Relaxed structures: P21/c Co2Al9(001) on Fm-3m TiN(100)

2 cells of Co2Al9(001) on 9 of TiN(100), with [1-10] along [011]; the film is strained by +3.6% and +2.1% in the plane and −1.2% along its normal. The learned potential PET-MAD placed the film on the substrate, for up to three pairs of terminations. DFT then relaxed up to 6 Å on each side of the interface, with the rest of the substrate held and the rest of the film rigid, and the same atoms of each slab alone.

The interface (54 Al, 12 Co, 54 N and 54 Ti atoms), relaxed in r2SCAN+rVV10:
174
Lattice="8.9787 0 0 0 8.9787 0 0 0 38.4" pbc="T T F"
N 0.001 0 7.482
N 2.994 0 7.482
N 5.987 0 7.482
N 0.001 2.993 7.482
N 2.994 2.993 7.482
N 5.987 2.993 7.482
N 0.001 5.985 7.482
N 2.994 5.985 7.482
N 5.987 5.985 7.482
Ti 1.496 1.494 7.665
Ti 4.489 1.494 7.665
Ti 7.482 1.494 7.665
Ti 1.496 4.487 7.665
Ti 4.489 4.487 7.665
Ti 7.482 4.487 7.665
Ti 1.496 7.48 7.665
Ti 4.489 7.48 7.665
Ti 7.482 7.48 7.665
N 1.496 1.495 9.646
N 4.489 1.495 9.646
N 7.482 1.495 9.646
N 1.496 4.488 9.646
N 4.489 4.488 9.646
N 7.482 4.488 9.646
N 1.496 7.481 9.646
N 4.489 7.481 9.646
N 7.482 7.481 9.646
Ti 2.991 2.991 9.666
Ti 5.984 2.991 9.666
Ti 8.976 2.991 9.666
Ti 2.991 5.984 9.666
Ti 5.984 5.984 9.666
Ti 8.976 5.984 9.666
Ti 2.991 8.977 9.666
Ti 5.984 8.977 9.666
Ti 8.976 8.977 9.666
Ti 1.494 1.496 11.746
Ti 4.487 1.496 11.746
Ti 7.48 1.496 11.746
Ti 1.494 4.489 11.746
Ti 4.487 4.489 11.746
Ti 7.48 4.489 11.746
Ti 1.494 7.482 11.746
Ti 4.487 7.482 11.746
Ti 7.48 7.482 11.746
N -0.001 2.992 11.775
N 2.992 2.992 11.775
N 5.985 2.992 11.775
N -0.001 5.984 11.775
N 2.992 5.984 11.775
N 5.985 5.984 11.775
N -0.001 8.977 11.775
N 2.992 8.977 11.775
N 5.985 8.977 11.775
N 7.481 4.487 13.841
N 4.484 7.487 13.834
N 7.479 7.486 13.85
Ti 2.987 0.005 13.857
Ti 5.985 0 13.856
Ti 8.973 0.008 13.874
N 1.495 1.496 13.857
N 4.49 1.499 13.865
N 7.479 1.499 13.857
Ti 0.012 2.981 13.866
Ti 2.987 2.994 13.881
Ti 5.987 2.997 13.873
N 1.494 4.491 13.854
N 4.486 4.49 13.85
Ti 2.993 5.985 13.858
Ti 5.974 5.997 13.872
Ti 8.972 5.981 13.869
N 1.492 7.481 13.859
Ti 7.489 4.483 15.932
Ti 1.493 7.485 15.95
Ti 4.479 7.499 15.923
N 2.985 0.005 15.974
N 5.992 0.015 16.003
Ti 1.498 1.498 15.983
Ti 4.487 1.485 15.965
Ti 7.501 1.523 15.978
N 0.005 2.988 16.013
N 3.001 3.005 16.001
N 5.979 3.004 15.966
Ti 1.473 4.468 15.965
Ti 4.487 4.521 15.954
N 2.977 5.982 16.006
N 5.979 5.992 15.979
N 8.97 5.987 15.956
Ti 7.456 7.481 15.964
N 8.968 8.977 16.006
N 4.507 1.539 18.035
Ti 3.032 3.042 18.022
Ti 6.026 3.059 17.962
Ti 8.953 5.898 17.952
Ti 5.91 6.036 18.023
N 1.444 7.468 18.002
N 4.472 7.505 18.035
Ti 3.039 8.905 17.995
Ti 8.951 8.962 18.047
Ti 5.953 0.033 18.076
N 1.548 1.468 18.12
N 7.484 1.519 18.136
Ti 0.01 2.999 18.134
N 7.478 4.495 18.057
Ti 2.967 6.029 18.058
N 7.455 7.469 18.078
N 1.499 4.475 18.178
N 4.487 4.531 18.159
Co 4.615 1.84 19.925
Co 1.137 7.282 19.865
Al 2.061 1.267 20.026
Al 7.549 6.992 20.027
Al 7.268 2.007 20.166
Al 4.657 4.399 20.187
Al 1.224 4.692 20.283
Al 3.319 7.585 20.657
Al 5.744 8.931 20.896
Al 8.891 8.966 21.01
Co 0.472 2.393 21.201
Co 5.433 6.585 21.18
Al 2.781 3.077 21.852
Al 5.25 2.16 22.314
Al 0.936 6.714 22.258
Al 3.579 5.543 22.522
Al 6.256 4.851 22.552
Al 1.776 0.567 22.724
Al 7.043 7.429 22.708
Al 7.915 1.388 22.867
Al 0.005 3.884 22.95
Al 4.373 8.176 23.07
Co 4.377 3.751 23.933
Co 8.901 8.307 23.905
Al 3.569 1.54 24.484
Al 8.177 5.926 24.477
Al 6.597 2.997 24.565
Al 2.146 7.364 24.559
Al 2.193 4.452 24.747
Al 5.272 5.996 24.801
Al 6.693 0.056 24.867
Al 0.788 1.537 24.917
Co 8.887 3.753 25.397
Co 4.398 8.243 25.397
Al 4.366 3.747 26.416
Al 8.855 8.237 26.416
Al 2.507 0.206 26.705
Al 6.997 4.695 26.705
Al 5.147 1.092 26.751
Al 7.77 1.981 26.757
Al 0.658 5.582 26.751
Al 3.281 6.471 26.757
Al 1.455 2.907 27.174
Al 5.944 7.396 27.174
Co 5.921 2.902 28.115
Co 1.432 7.391 28.115
Al 0.56 0.641 28.712
Al 3.627 2.143 28.699
Al 5.049 5.13 28.712
Al 8.117 6.633 28.699
Al 6.754 0.695 28.921
Al 8.129 3.746 28.902
Al 2.265 5.184 28.921
Al 3.64 8.235 28.902
Co 1.398 2.91 29.676
Co 5.888 7.4 29.676
Al 5.881 2.877 30.527
Al 1.391 7.366 30.527
Al 2.365 1.019 30.846
Al 6.855 5.508 30.846
Al 8.544 1.889 30.909
Al 3.307 3.783 30.935
Al 4.054 6.379 30.909
Al 7.796 8.273 30.935
Al 4.964 0.271 30.982
Al 0.475 4.761 30.982

The strained slab of P21/c Co2Al9(001) alone (54 Al and 12 Co atoms), relaxed in r2SCAN+rVV10:
66
Lattice="8.9787 0 0 0 8.9787 0 0 0 24" pbc="T T F"
Co 5.251 2.329 6.496
Co 0.761 6.818 6.496
Al 0.625 0.136 6.604
Al 2.958 2.219 6.647
Al 5.115 4.625 6.604
Al 7.447 6.708 6.647
Al 5.329 0.052 6.892
Al 7.528 2.549 6.856
Al 0.839 4.541 6.892
Al 3.039 7.04 6.857
Co 0.794 2.277 7.669
Co 5.284 6.767 7.669
Al 5.234 2.29 8.745
Al 0.745 6.778 8.745
Al 1.745 0.433 9.081
Al 6.234 4.923 9.081
Al 8.091 1.166 9.169
Al 2.429 3.04 9.23
Al 3.601 5.655 9.169
Al 6.919 7.53 9.23
Al 8.773 3.791 9.428
Al 4.284 8.28 9.428
Co 4.371 3.81 10.491
Co 8.861 8.3 10.491
Al 3.668 1.475 10.974
Al 6.637 2.934 11.008
Al 8.157 5.964 10.975
Al 2.147 7.424 11.008
Al 6.681 0.141 11.343
Al 0.807 1.563 11.337
Al 2.191 4.631 11.343
Al 5.297 6.053 11.337
Co 8.881 3.79 11.892
Co 4.391 8.279 11.892
Al 4.36 3.784 12.911
Al 8.849 8.273 12.911
Al 2.501 0.242 13.2
Al 5.141 1.128 13.246
Al 6.99 4.731 13.2
Al 0.652 5.618 13.246
Al 7.764 2.018 13.252
Al 3.275 6.507 13.252
Al 1.449 2.943 13.669
Al 5.938 7.433 13.669
Co 5.915 2.938 14.61
Co 1.425 7.428 14.61
Al 0.553 0.677 15.207
Al 3.621 2.18 15.194
Al 5.043 5.167 15.207
Al 8.11 6.669 15.194
Al 6.748 0.731 15.416
Al 8.123 3.782 15.397
Al 2.259 5.22 15.416
Al 3.634 8.271 15.397
Co 1.392 2.947 16.171
Co 5.881 7.436 16.171
Al 5.875 2.913 17.022
Al 1.385 7.403 17.022
Al 2.359 1.055 17.341
Al 6.849 5.545 17.341
Al 8.537 1.926 17.404
Al 3.301 3.82 17.43
Al 4.048 6.415 17.404
Al 7.79 8.309 17.43
Al 4.958 0.308 17.476
Al 0.469 4.797 17.476

The interface (54 Al, 12 Co, 54 N and 54 Ti atoms), relaxed in r2SCAN+rVV10:
174
Lattice="8.9787 0 0 0 8.9787 0 0 0 38.4" pbc="T T F"
N 0.001 0 7.254
N 2.994 0 7.254
N 5.987 0 7.254
N 0.001 2.993 7.254
N 2.994 2.993 7.254
N 5.987 2.993 7.254
N 0.001 5.985 7.254
N 2.994 5.985 7.254
N 5.987 5.985 7.254
Ti 1.496 1.494 7.437
Ti 4.489 1.494 7.437
Ti 7.482 1.494 7.437
Ti 1.496 4.487 7.437
Ti 4.489 4.487 7.437
Ti 7.482 4.487 7.437
Ti 1.496 7.48 7.437
Ti 4.489 7.48 7.437
Ti 7.482 7.48 7.437
N 1.496 1.495 9.418
N 4.489 1.495 9.418
N 7.482 1.495 9.418
Ti 2.991 2.991 9.438
Ti 5.984 2.991 9.438
Ti 8.976 2.991 9.438
N 1.496 4.488 9.418
N 4.489 4.488 9.418
N 7.482 4.488 9.418
Ti 2.991 5.984 9.438
Ti 5.984 5.984 9.438
Ti 8.976 5.984 9.438
N 1.496 7.481 9.418
N 4.489 7.481 9.418
N 7.482 7.481 9.418
Ti 2.991 8.977 9.438
Ti 5.984 8.977 9.438
Ti 8.976 8.977 9.438
Ti 1.494 1.496 11.518
Ti 4.487 1.496 11.518
Ti 7.48 1.496 11.518
N -0.001 2.992 11.547
N 2.992 2.992 11.547
N 5.985 2.992 11.547
Ti 1.494 4.489 11.518
Ti 4.487 4.489 11.518
Ti 7.48 4.489 11.518
N -0.001 5.984 11.547
N 2.992 5.984 11.547
N 5.985 5.984 11.547
Ti 1.494 7.482 11.518
Ti 4.487 7.482 11.518
Ti 7.48 7.482 11.518
N -0.001 8.977 11.547
N 2.992 8.977 11.547
N 5.985 8.977 11.547
Ti 2.993 0.002 13.638
Ti 8.978 0 13.639
N 1.496 1.497 13.599
N 4.493 1.498 13.611
N 7.474 1.496 13.611
Ti 2.993 2.995 13.637
Ti 5.984 3.01 13.648
Ti 8.978 2.992 13.638
N 1.494 4.497 13.61
N 4.487 4.49 13.635
N 7.481 4.491 13.633
Ti 3.007 5.988 13.649
Ti 8.96 5.989 13.646
N 1.495 7.479 13.612
N 4.487 7.484 13.636
N 7.481 7.484 13.635
Ti 5.983 8.964 13.648
Ti 5.982 5.989 13.676
N 0 0.011 15.735
N 2.986 0.006 15.742
Ti 1.498 1.5 15.69
Ti 4.511 1.494 15.708
Ti 7.456 1.51 15.709
N 0.006 2.994 15.729
N 2.99 2.993 15.74
Ti 1.501 4.52 15.705
Ti 1.487 7.465 15.709
N 5.99 3.006 15.759
Ti 4.501 4.48 15.764
Ti 7.487 4.501 15.758
N 3.002 5.985 15.765
N 5.984 5.99 15.789
N 8.966 5.992 15.76
Ti 4.473 7.475 15.763
Ti 7.474 7.493 15.765
N 5.98 8.971 15.771
Ti 2.932 0.025 17.78
Ti 0.008 0.056 17.771
Ti 5.967 0.1 17.794
N 1.499 1.506 17.78
N 4.48 1.498 17.802
N 7.492 1.498 17.798
Ti 6.006 2.897 17.799
Ti 0.051 2.996 17.755
Ti 2.984 2.95 17.78
N 1.492 4.482 17.797
Ti 0.088 6.012 17.799
Ti 2.882 5.966 17.792
Ti 5.99 5.986 17.807
N 1.494 7.499 17.794
N 4.517 4.492 17.976
N 7.487 4.517 17.992
N 4.483 7.462 17.985
N 7.454 7.491 17.983
Al 4.25 7.259 19.94
Al 4.739 4.291 19.951
Al 7.651 4.673 20.001
Al 7.362 7.624 19.963
Al 8.742 2.24 20.347
Al 0.804 8.686 20.417
Al 3.322 0.73 20.497
Al 2.335 3.304 20.481
Al 5.988 1.718 20.672
Al 1.403 5.997 20.655
Co 5.96 6.039 21.247
Co 1.476 1.532 21.849
Al 5.254 8.332 22.127
Al 3.695 5.261 22.193
Al 8.164 0.607 22.343
Al 0.529 3.8 22.372
Al 6.662 3.848 22.434
Al 8.198 6.8 22.404
Al 3.726 2.414 22.599
Al 2.308 8.291 22.588
Co 5.98 1.534 23.081
Co 1.474 6.002 23.075
Al 5.926 6.035 23.918
Al 1.474 1.45 24.175
Al 7.795 2.316 24.421
Al 2.37 4.141 24.426
Al 4.211 0.365 24.469
Al 8.636 4.939 24.54
Al 3.269 6.726 24.499
Al 6.865 8.64 24.457
Al 5.132 3.045 24.824
Al 0.612 7.542 24.794
Co 0.613 3.025 25.838
Co 5.102 7.514 25.838
Al 8.816 0.708 26.359
Al 2.851 2.142 26.357
Al 4.326 5.198 26.359
Al 7.34 6.632 26.357
Al 5.967 0.744 26.692
Al 7.407 3.755 26.741
Al 1.478 5.234 26.692
Al 2.917 8.244 26.741
Co 5.081 2.993 27.235
Co 0.592 7.483 27.235
Al 0.615 3.067 28.252
Al 5.105 7.557 28.252
Al 3.245 3.806 28.537
Al 7.735 8.296 28.537
Al 1.302 0.407 28.566
Al 3.941 1.122 28.594
Al 5.791 4.896 28.566
Al 8.431 5.612 28.594
Al 6.608 2.136 28.94
Al 2.119 6.625 28.94
Co 2.128 2.096 30.034
Co 6.617 6.585 30.034
Al 1.784 4.388 30.745
Al 6.274 8.877 30.745
Al 8.823 2.026 30.753
Al 4.334 6.515 30.753
Al 4.292 2.367 30.993
Al 8.781 6.856 30.993
Al 6.786 4.433 31.059
Al 2.297 8.923 31.059
Co 6.568 2.161 31.195
Co 2.078 6.651 31.195

The strained slab of P21/c Co2Al9(001) alone (54 Al and 12 Co atoms), relaxed in r2SCAN+rVV10:
66
Lattice="8.9787 0 0 0 8.9787 0 0 0 24" pbc="T T F"
Al 8.571 2.522 6.488
Al 2.527 3.458 6.547
Al 5.057 4.192 6.52
Al 4.081 7.011 6.488
Al 7.017 7.947 6.547
Al 0.568 8.681 6.52
Al 3.387 0.6 6.617
Al 7.876 5.089 6.617
Al 5.98 1.607 6.967
Al 1.491 6.096 6.967
Co 1.484 1.6 7.758
Co 5.973 6.089 7.758
Al 8.202 0.731 8.588
Al 0.636 3.838 8.574
Al 3.713 5.221 8.589
Al 5.127 8.328 8.573
Al 3.733 2.428 8.767
Al 6.753 3.851 8.776
Al 8.222 6.918 8.767
Al 2.264 8.34 8.776
Co 5.975 1.558 9.382
Co 1.486 6.047 9.382
Al 1.475 1.552 10.283
Al 5.965 6.042 10.283
Al 2.389 4.19 10.731
Al 6.878 8.68 10.731
Al 4.172 0.451 10.787
Al 7.781 2.313 10.755
Al 8.662 4.941 10.787
Al 3.291 6.803 10.755
Al 5.126 3.086 11.083
Al 0.636 7.575 11.083
Co 0.623 3.063 12.112
Co 5.112 7.552 12.112
Al 8.826 0.747 12.633
Al 2.861 2.181 12.63
Al 4.337 5.236 12.633
Al 7.351 6.67 12.63
Al 5.978 0.783 12.966
Al 7.417 3.793 13.015
Al 1.488 5.272 12.966
Al 2.928 8.283 13.015
Co 5.091 3.032 13.509
Co 0.602 7.521 13.509
Al 0.626 3.106 14.526
Al 5.115 7.595 14.526
Al 1.312 0.445 14.84
Al 3.256 3.845 14.811
Al 5.802 4.934 14.84
Al 7.745 8.334 14.811
Al 3.952 1.161 14.868
Al 8.441 5.65 14.868
Al 6.619 2.174 15.214
Al 2.129 6.663 15.214
Co 2.138 2.134 16.308
Co 6.628 6.624 16.308
Al 8.834 2.064 17.026
Al 1.795 4.426 17.018
Al 4.344 6.553 17.026
Al 6.284 8.916 17.018
Al 4.302 2.405 17.267
Al 6.796 4.472 17.333
Al 8.792 6.895 17.267
Al 2.307 8.961 17.333
Co 6.578 2.2 17.469
Co 2.089 6.689 17.469
